Relaxed structures from a DFT study of interstitial Ni in SiC (P63mc); 4H polytype, neutral

They can include metastable forms, forms that only their symmetry keeps from distorting, and reference structures, such as a clean host or a free molecule. Many lattices were held, and may come from another functional.

A supercell with the defect (36 C, 1 Ni and 36 Si atoms), relaxed in r2SCAN:
73
Lattice="9.228 0 0 4.614 7.9917 0 0 0 10.0714" pbc="T T T"
Si 9.228 5.328 0.005
Si 12.302 5.328 0.005
Si 10.765 7.991 0.005
Ni 1.537 0.888 1.267
C 4.628 2.672 1.883
C 7.675 2.672 1.883
C 10.765 2.751 1.919
C 6.151 5.311 1.883
C 9.23 5.329 1.889
C 12.301 5.329 1.889
C 7.765 7.948 1.919
C 13.766 7.948 1.919
C 10.765 7.989 1.889
Si 6.151 1.771 2.517
Si 4.609 4.442 2.517
Si 7.694 4.442 2.517
Si 10.765 4.459 2.526
Si 9.244 7.094 2.526
Si 12.287 7.094 2.526
Si 3.129 1.807 2.563
Si 9.173 1.807 2.563
Si 6.151 7.042 2.563
C 3.079 1.778 4.431
C 6.151 1.775 4.412
C 9.223 1.778 4.431
C 4.612 4.44 4.412
C 7.69 4.441 4.412
C 10.765 4.45 4.414
C 6.151 7.099 4.431
C 9.236 7.099 4.414
C 12.294 7.098 4.414
Si 4.619 2.667 5.042
Si 7.684 2.667 5.042
Si 10.765 2.676 5.03
Si 6.151 5.321 5.042
Si 9.23 5.33 5.037
Si 12.3 5.33 5.037
Si 7.699 7.986 5.03
Si 10.765 7.988 5.037
Si 13.831 7.986 5.03
C 6.151 0 6.921
C 4.617 2.666 6.923
C 7.686 2.666 6.923
C 10.765 2.671 6.91
C 6.151 5.324 6.923
C 9.227 5.328 6.921
C 12.303 5.328 6.921
C 7.695 7.988 6.91
C 13.835 7.988 6.91
Si 1.537 0.888 7.517
Si 4.616 0.889 7.544
Si 7.686 0.889 7.544
Si 3.078 3.554 7.544
Si 9.225 3.554 7.544
Si 4.613 6.213 7.544
Si 7.689 6.213 7.544
Si 6.151 3.552 7.559
Si 10.765 6.216 7.552
C 1.537 0.888 9.348
C 4.628 0.893 9.435
C 7.674 0.894 9.435
C 3.088 3.562 9.435
C 6.151 3.552 9.449
C 9.215 3.562 9.435
C 4.61 6.2 9.435
C 7.692 6.2 9.435
C 10.765 6.216 9.448
Si 10.765 2.722 10.023
Si 7.739 7.963 10.023
Si 13.791 7.963 10.023
Si 4.613 2.663 10.069
Si 7.69 2.664 10.069
Si 6.151 5.329 10.069

A supercell with the defect (128 C, 1 Ni and 128 Si atoms), relaxed in r2SCAN:
257
Lattice="12.304 0 0 6.152 10.6556 0 0 0 20.1428" pbc="T T T"
Si 7.689 2.663 -0.001
Si 6.151 5.326 -0.001
Si 9.227 5.327 -0.001
Si 12.3 5.334 0.003
Si 15.382 5.334 0.003
Si 10.77 7.984 0.003
Si 13.841 7.991 0.002
Si 16.912 7.985 0.003
Si 12.311 10.653 0.003
Si 15.371 10.654 0.003
Ni 1.543 0.892 1.276
C 4.632 2.674 1.885
C 7.689 2.664 1.888
C 10.746 2.675 1.885
C 13.836 2.759 1.92
C 6.152 5.327 1.887
C 9.227 5.327 1.887
C 12.301 5.338 1.891
C 15.383 5.338 1.891
C 7.69 7.968 1.885
C 10.773 7.984 1.891
C 13.842 7.992 1.891
C 16.911 7.985 1.891
C 9.306 10.602 1.921
C 18.379 10.609 1.922
C 12.314 10.653 1.891
C 15.371 10.653 1.891
Si 6.16 1.774 2.52
Si 9.22 1.774 2.52
Si 4.616 4.448 2.52
Si 7.691 4.44 2.519
Si 10.765 4.449 2.52
Si 13.843 4.469 2.531
Si 6.146 7.098 2.52
Si 9.235 7.098 2.52
Si 12.306 7.105 2.522
Si 15.38 7.105 2.522
Si 10.791 9.754 2.531
Si 13.843 9.768 2.522
Si 16.896 9.755 2.53
Si 3.132 1.809 2.568
Si 12.248 1.81 2.568
Si 7.692 9.702 2.567
C 3.082 1.78 4.438
C 6.154 1.777 4.416
C 9.23 1.777 4.416
C 12.302 1.78 4.438
C 4.616 4.442 4.416
C 7.692 4.442 4.413
C 10.768 4.442 4.415
C 13.844 4.454 4.423
C 6.153 7.106 4.416
C 9.231 7.105 4.415
C 12.307 7.106 4.416
C 15.382 7.106 4.416
C 7.692 9.764 4.438
C 10.779 9.763 4.423
C 13.844 9.769 4.416
C 16.91 9.764 4.422
Si 6.156 -0.001 5.043
Si 9.226 0 5.042
Si 4.622 2.669 5.049
Si 7.691 2.665 5.039
Si 10.761 2.669 5.049
Si 13.843 2.675 5.042
Si 3.077 5.332 5.043
Si 6.153 5.329 5.039
Si 9.229 5.329 5.039
Si 12.305 5.332 5.043
Si 4.612 7.991 5.042
Si 7.691 7.985 5.049
Si 10.77 7.991 5.043
Si 13.843 7.993 5.04
Si 9.238 10.651 5.042
Si 18.449 10.652 5.042
C -0.001 -0.001 6.928
C 3.078 -0.001 6.928
C 6.154 0.001 6.929
C 9.227 0.001 6.929
C 1.538 2.666 6.928
C 4.617 2.666 6.932
C 7.69 2.665 6.926
C 10.764 2.666 6.932
C 3.078 5.329 6.929
C 6.153 5.328 6.926
C 9.228 5.328 6.926
C 12.303 5.329 6.929
C 4.614 7.99 6.929
C 7.69 7.989 6.932
C 10.766 7.99 6.929
C 13.842 7.992 6.927
Si 1.537 0.887 7.555
Si 4.614 0.887 7.558
Si 7.689 0.888 7.558
Si 10.764 0.887 7.558
Si 3.076 3.552 7.558
Si 6.153 3.552 7.559
Si 9.226 3.552 7.559
Si 12.303 3.552 7.558
Si 4.614 6.215 7.558
Si 7.689 6.213 7.559
Si 10.765 6.215 7.558
Si 13.841 6.216 7.557
Si 6.151 8.878 7.558
Si 9.228 8.878 7.558
Si 12.304 8.879 7.557
Si 15.379 8.879 7.557
C 1.536 0.886 9.448
C 13.84 6.214 9.449
C 9.226 8.877 9.45
C 12.302 8.878 9.449
C 15.378 8.878 9.449
C 4.612 0.886 9.45
C 7.688 0.887 9.45
C 10.764 0.886 9.45
C 3.074 3.55 9.45
C 6.151 3.551 9.451
C 9.225 3.551 9.451
C 12.302 3.55 9.45
C 4.613 6.214 9.45
C 7.688 6.213 9.451
C 10.763 6.214 9.45
C 6.15 8.878 9.45
Si -0.001 -0.001 10.071
Si 3.075 -0.001 10.071
Si 6.151 -0.001 10.072
Si 9.227 -0.001 10.072
Si 1.537 2.663 10.071
Si 4.614 2.663 10.072
Si 7.689 2.663 10.073
Si 10.764 2.663 10.072
Si 3.075 5.327 10.072
Si 6.151 5.327 10.073
Si 9.227 5.327 10.073
Si 12.303 5.327 10.072
Si 4.613 7.99 10.072
Si 7.689 7.99 10.072
Si 10.765 7.99 10.072
Si 13.841 7.991 10.071
C 0 0 11.957
C 3.076 0 11.957
C 6.152 0 11.957
C 9.227 0 11.957
C 1.538 2.664 11.957
C 4.614 2.664 11.958
C 7.69 2.664 11.959
C 10.765 2.664 11.958
C 3.076 5.328 11.957
C 6.152 5.327 11.959
C 9.228 5.327 11.959
C 12.303 5.328 11.957
C 4.614 7.991 11.957
C 7.69 7.991 11.958
C 10.766 7.991 11.957
C 13.842 7.992 11.957
Si 3.077 1.777 12.586
Si 6.153 1.776 12.588
Si 9.228 1.776 12.588
Si 12.304 1.777 12.586
Si 4.615 4.441 12.588
Si 7.691 4.44 12.59
Si 10.767 4.441 12.588
Si 13.843 4.442 12.586
Si 6.152 7.104 12.588
Si 9.229 7.104 12.588
Si 12.305 7.105 12.587
Si 15.38 7.105 12.587
Si 7.691 9.768 12.586
Si 10.768 9.768 12.586
Si 13.843 9.768 12.587
Si 16.918 9.768 12.586
C 3.079 1.778 14.477
C 6.155 1.777 14.48
C 9.229 1.777 14.48
C 12.305 1.778 14.477
C 4.616 4.442 14.48
C 7.692 4.442 14.483
C 10.768 4.442 14.48
C 13.844 4.444 14.476
C 6.153 7.105 14.48
C 9.231 7.105 14.48
C 12.307 7.106 14.479
C 15.381 7.106 14.48
C 7.692 9.769 14.477
C 10.77 9.768 14.476
C 13.844 9.768 14.48
C 16.917 9.768 14.476
Si 3.08 -0.001 15.096
Si 6.154 0 15.102
Si 9.228 0 15.102
Si 12.302 -0.001 15.096
Si 4.616 2.665 15.1
Si 7.691 2.664 15.105
Si 10.766 2.665 15.1
Si 13.843 2.668 15.096
Si 3.077 5.33 15.102
Si 6.153 5.329 15.105
Si 9.229 5.329 15.105
Si 12.305 5.33 15.102
Si 4.613 7.992 15.102
Si 7.691 7.992 15.1
Si 10.769 7.992 15.102
Si 13.843 7.993 15.104
C 9.226 -0.001 16.989
C 4.616 2.665 16.986
C 7.69 2.664 16.992
C 10.764 2.665 16.986
C 13.842 2.67 16.977
C 6.152 5.328 16.992
C 9.228 5.328 16.992
C 12.304 5.33 16.989
C 15.38 5.33 16.989
C 7.69 7.989 16.986
C 10.768 7.991 16.989
C 13.842 7.992 16.993
C 16.916 7.991 16.989
C 9.233 10.653 16.977
C 12.306 10.654 16.989
C 18.452 10.653 16.978
Si 1.537 0.887 17.589
Si 4.617 0.889 17.611
Si 7.689 0.887 17.623
Si 10.762 0.889 17.612
Si 3.078 3.554 17.611
Si 6.152 3.551 17.623
Si 9.227 3.551 17.622
Si 12.3 3.554 17.611
Si 4.613 6.215 17.622
Si 7.689 6.214 17.622
Si 10.766 6.215 17.622
Si 13.841 6.215 17.623
Si 6.151 8.875 17.611
Si 9.228 8.875 17.611
Si 12.303 8.879 17.623
Si 15.379 8.879 17.623
C 1.535 0.885 19.423
C 4.63 0.891 19.506
C 7.688 0.886 19.517
C 10.746 0.892 19.506
C 6.15 3.55 19.517
C 3.087 3.564 19.505
C 9.225 3.55 19.517
C 12.287 3.564 19.505
C 4.612 6.214 19.517
C 7.688 6.213 19.517
C 10.764 6.214 19.517
C 13.84 6.215 19.519
C 6.146 8.859 19.506
C 9.231 8.858 19.505
C 12.302 8.877 19.519
C 15.378 8.878 19.519
Si 4.613 2.663 20.14
Si 10.764 2.664 20.14
Si 13.84 2.725 20.095
Si 7.689 7.989 20.14
Si 9.28 10.622 20.096
Si 18.403 10.624 20.096

A supercell with the defect (36 C, 1 Ni and 36 Si atoms), relaxed in HSE06 with r2SCAN's correction to the forces for the k-mesh:
73
Lattice="9.2062 0 0 4.6031 7.9728 0 0 0 10.0483" pbc="T T T"
Si 4.599 2.655 0
Si 7.669 2.655 0
Si 6.134 5.314 0
Si 9.204 5.314 0.006
Si 12.271 5.314 0.006
Si 10.737 7.969 0.006
Ni 1.534 0.886 1.263
C 4.617 2.665 1.881
C 7.658 2.665 1.881
C 10.741 2.742 1.917
C 6.137 5.298 1.881
C 9.208 5.316 1.887
C 12.272 5.316 1.887
C 7.746 7.93 1.916
C 13.735 7.929 1.917
C 10.74 7.969 1.887
Si 6.14 1.768 2.513
Si 4.601 4.434 2.513
Si 7.679 4.434 2.513
Si 10.743 4.451 2.522
Si 9.225 7.079 2.522
Si 12.26 7.079 2.522
Si 3.124 1.804 2.559
Si 9.156 1.804 2.559
Si 6.14 7.028 2.559
C 3.079 1.78 4.423
C 6.144 1.776 4.403
C 9.208 1.78 4.423
C 4.608 4.436 4.403
C 7.679 4.436 4.403
C 10.746 4.445 4.406
C 6.144 7.088 4.423
C 9.221 7.088 4.406
C 12.272 7.087 4.406
Si 6.14 0 5.028
Si 4.612 2.664 5.032
Si 7.669 2.664 5.032
Si 10.743 2.673 5.02
Si 6.14 5.312 5.032
Si 9.212 5.32 5.028
Si 12.275 5.32 5.028
Si 7.685 7.97 5.02
Si 13.802 7.97 5.02
C 6.138 -0.001 6.907
C 4.607 2.66 6.909
C 7.669 2.66 6.909
C 10.741 2.664 6.896
C 3.069 5.315 6.907
C 6.138 5.311 6.909
C 9.207 5.315 6.907
C 7.678 7.969 6.896
C 13.804 7.969 6.896
Si 1.532 0.883 7.501
Si 4.604 0.885 7.529
Si 7.667 0.885 7.529
Si 3.069 3.543 7.529
Si 6.135 3.541 7.543
Si 9.202 3.543 7.528
Si 4.601 6.196 7.529
Si 7.67 6.196 7.528
Si 10.738 6.199 7.537
C 1.528 0.881 9.328
C 4.612 0.886 9.415
C 7.65 0.886 9.415
C 3.075 3.548 9.415
C 6.131 3.538 9.429
C 9.188 3.549 9.415
C 4.594 6.18 9.415
C 7.668 6.18 9.415
C 10.734 6.196 9.428
Si 10.737 2.712 10.002
Si 7.718 7.942 10.001
Si 13.757 7.942 10.002

A supercell with the defect (36 C, 1 Ni and 36 Si atoms), relaxed in PBEsol with r2SCAN's correction to the forces for the k-mesh:
73
Lattice="9.2371 0 0 4.6185 7.9995 0 0 0 10.0796" pbc="T T T"
Si 4.614 2.664 0
Si 7.695 2.664 0
Si 6.154 5.331 0
Si 9.234 5.331 0.007
Si 12.311 5.331 0.007
Si 10.773 7.996 0.007
Ni 1.54 0.888 1.268
C 4.634 2.675 1.886
C 7.682 2.675 1.886
C 10.777 2.749 1.921
C 6.158 5.315 1.886
C 9.24 5.334 1.893
C 12.314 5.334 1.893
C 7.769 7.957 1.922
C 10.777 7.996 1.893
C 13.784 7.957 1.922
Si 6.161 1.774 2.521
Si 4.616 4.449 2.521
Si 7.705 4.449 2.521
Si 10.779 4.464 2.529
Si 9.256 7.103 2.529
Si 12.302 7.103 2.529
Si 3.137 1.811 2.569
Si 9.184 1.811 2.569
Si 6.161 7.048 2.57
C 3.089 1.786 4.439
C 6.165 1.782 4.416
C 9.24 1.786 4.439
C 4.624 4.451 4.416
C 7.705 4.451 4.416
C 10.783 4.461 4.419
C 6.164 7.113 4.439
C 9.253 7.112 4.419
C 12.314 7.111 4.419
Si 6.161 0 5.043
Si 4.628 2.674 5.048
Si 7.695 2.674 5.048
Si 10.78 2.683 5.036
Si 6.161 5.33 5.048
Si 9.243 5.339 5.043
Si 12.316 5.338 5.043
Si 7.712 7.997 5.036
Si 13.848 7.997 5.036
C 6.159 -0.001 6.928
C 4.623 2.668 6.93
C 7.694 2.669 6.93
C 10.777 2.673 6.918
C 3.079 5.333 6.928
C 6.159 5.328 6.93
C 9.238 5.333 6.928
C 7.704 7.996 6.918
C 13.85 7.996 6.918
Si 1.537 0.886 7.525
Si 4.619 0.888 7.552
Si 7.693 0.888 7.552
Si 3.08 3.554 7.552
Si 6.156 3.553 7.567
Si 9.233 3.554 7.552
Si 4.616 6.216 7.552
Si 7.696 6.216 7.552
Si 10.775 6.219 7.56
C 1.533 0.884 9.36
C 4.628 0.89 9.444
C 7.675 0.89 9.444
C 3.086 3.56 9.444
C 9.217 3.561 9.444
C 4.609 6.199 9.444
C 7.693 6.199 9.444
C 6.151 3.55 9.459
C 10.77 6.216 9.457
Si 10.773 2.724 10.03
Si 7.746 7.967 10.031
Si 13.8 7.967 10.03
